Relaxed crystal structures

FeGa6Sn2 (Amm2), relaxed in r2SCAN:
{"group": "Amm2", "cell": {"a": 3.454, "b": 14.801, "c": 6.603}, "sites": [["Fe", "2a", 0, 0, 0], ["Ga", "2a", 0, 0, 0.3792], ["Ga", "2b", 0.5, 0, 0.706], ["Ga", "4d", 0, 0.1493, 0.8181], ["Ga", "4e", 0.5, 0.1062, 0.1338], ["Sn", "4e", 0.5, 0.2034, 0.4876]]}

CoGa6Sn2 (Amm2), no spin, relaxed in r2SCAN:
{"group": "Amm2", "cell": {"a": 3.689, "b": 14.259, "c": 6.376}, "sites": [["Co", "2a", 0, 0, 0], ["Ga", "2a", 0, 0, 0.3834], ["Ga", "2b", 0.5, 0, 0.7155], ["Ga", "4d", 0, 0.1501, 0.8184], ["Ga", "4e", 0.5, 0.0999, 0.1212], ["Sn", "4e", 0.5, 0.2004, 0.4888]]}

FeAl6Si2 (P-62m), relaxed in r2SCAN:
{"group": "P-62m", "cell": {"a": 6.655, "c": 3.558}, "sites": [["Fe", "1a", 0, 0, 0], ["Al", "3f", 0.3742, 0, 0], ["Al", "3g", 0.7475, 0, 0.5], ["Si", "2d", "1/3", "2/3", 0.5]]}

FeGa6Ge2 (P-62m), relaxed in r2SCAN:
{"group": "P-62m", "cell": {"a": 6.87, "c": 3.675}, "sites": [["Fe", "1a", 0, 0, 0], ["Ga", "3f", 0.3611, 0, 0], ["Ga", "3g", 0.7507, 0, 0.5], ["Ge", "2d", "1/3", "2/3", 0.5]]}

FeAl6Sn2 (P-62m), relaxed in r2SCAN:
{"group": "P-62m", "cell": {"a": 7.099, "c": 3.779}, "sites": [["Fe", "1a", 0, 0, 0], ["Al", "3f", 0.3353, 0, 0], ["Al", "3g", 0.7793, 0, 0.5], ["Sn", "2d", "1/3", "2/3", 0.5]]}

FeGa6Si2 (P-62m), relaxed in r2SCAN:
{"group": "P-62m", "cell": {"a": 6.767, "c": 3.601}, "sites": [["Fe", "1a", 0, 0, 0], ["Ga", "3f", 0.3681, 0, 0], ["Ga", "3g", 0.7433, 0, 0.5], ["Si", "2d", "1/3", "2/3", 0.5]]}
